Relaxed crystal structures

TiIr2Zn (Fm-3m), relaxed in HSE06:
{"group": "Fm-3m", "cell": {"a": 6.068}, "sites": [["Ti", "4a", 0, 0, 0], ["Zn", "4b", 0.5, 0.5, 0.5], ["Ir", "8c", 0.25, 0.25, 0.25]]}

WRu2Zn (Fm-3m), relaxed in HSE06:
{"group": "Fm-3m", "cell": {"a": 6.061}, "sites": [["W", "4a", 0, 0, 0], ["Zn", "4b", 0.5, 0.5, 0.5], ["Ru", "8c", 0.25, 0.25, 0.25]]}

WOs2Zn (Fm-3m), relaxed in HSE06:
{"group": "Fm-3m", "cell": {"a": 6.113}, "sites": [["W", "4a", 0, 0, 0], ["Zn", "4b", 0.5, 0.5, 0.5], ["Os", "8c", 0.25, 0.25, 0.25]]}

MoRu2Zn (Fm-3m), relaxed in HSE06:
{"group": "Fm-3m", "cell": {"a": 6.05}, "sites": [["Mo", "4a", 0, 0, 0], ["Zn", "4b", 0.5, 0.5, 0.5], ["Ru", "8c", 0.25, 0.25, 0.25]]}

ZnThN2 (Cm), relaxed in HSE06:
{"group": "Cm", "cell": {"a": 6.629, "b": 3.539, "c": 5.422, "beta": 86.61}, "sites": [["Th", "2a", 0, 0, 0], ["N", "2a", 0.3183, 0, 0.185], ["Zn", "2a", 0.2799, 0, 0.5393], ["N", "2a", 0.6903, 0, 0.7413]]}

ZnThN2 (R-3m), relaxed in HSE06:
{"group": "R-3m", "cell": {"a": 3.803, "c": 17.41}, "sites": [["Zn", "3a", 0, 0, 0], ["Th", "3b", 0, 0, 0.5], ["N", "6c", 0, 0, 0.1043]]}

HgZnO2 (R-3m), relaxed in HSE06:
{"group": "R-3m", "cell": {"a": 3.238, "c": 18.048}, "sites": [["Hg", "3a", 0, 0, 0], ["Zn", "3b", 0, 0, 0.5], ["O", "6c", 0, 0, 0.109]]}

ZnThN2 (P63/mmc), relaxed in HSE06:
{"group": "P6_3/mmc", "cell": {"a": 3.802, "c": 11.613}, "sites": [["Th", "2a", 0, 0, 0], ["Zn", "2c", "1/3", "2/3", 0.25], ["N", "4f", "1/3", "2/3", 0.0936]]}

ZnGeAs2 (Pna21), relaxed in HSE06:
{"group": "Pna2_1", "cell": {"a": 6.89, "b": 8.033, "c": 6.587}, "sites": [["Zn", "4a", 0.0896, 0.6242, 0], ["Ge", "4a", 0.0771, 0.1266, -0.0013], ["As", "4a", 0.0756, 0.1241, 0.3707], ["As", "4a", 0.0888, 0.6251, 0.3759]]}

ZnGeAs2 (P-42c), relaxed in HSE06:
{"group": "P-42c", "cell": {"a": 5.691, "c": 11.241}, "sites": [["Zn", "2e", 0, 0, 0], ["Zn", "2d", 0, 0.5, 0.25], ["Ge", "2f", 0.5, 0.5, 0], ["Ge", "2b", 0.5, 0, 0.25], ["As", "8n", 0.2498, 0.2461, 0.1246]]}

ZnThN2 (P4/mmm), relaxed in HSE06:
{"group": "P4/mmm", "cell": {"a": 4.042, "c": 3.297}, "sites": [["Zn", "1a", 0, 0, 0], ["Th", "1d", 0.5, 0.5, 0.5], ["N", "2f", 0, 0.5, 0]]}

ZnThN2 (Pnma), relaxed in HSE06:
{"group": "Pnma", "cell": {"a": 5.841, "b": 3.374, "c": 11.096}, "sites": [["Th", "4c", 0.1588, 0.75, 0.3631], ["Zn", "4c", 0.6779, 0.25, 0.3824], ["N", "4c", 0.7825, 0.75, 0.4771], ["N", "4c", 0.423, 0.25, 0.2619]]}

ZnThN2 (Pnma), relaxed in HSE06:
{"group": "Pnma", "cell": {"a": 12.062, "b": 3.651, "c": 5.488}, "sites": [["Zn", "4c", 0.0713, 0.25, 0.0943], ["Th", "4c", 0.3574, 0.25, 0.0473], ["N", "4c", 0.0253, 0.25, 0.7457], ["N", "4c", 0.2019, 0.25, 0.3065]]}
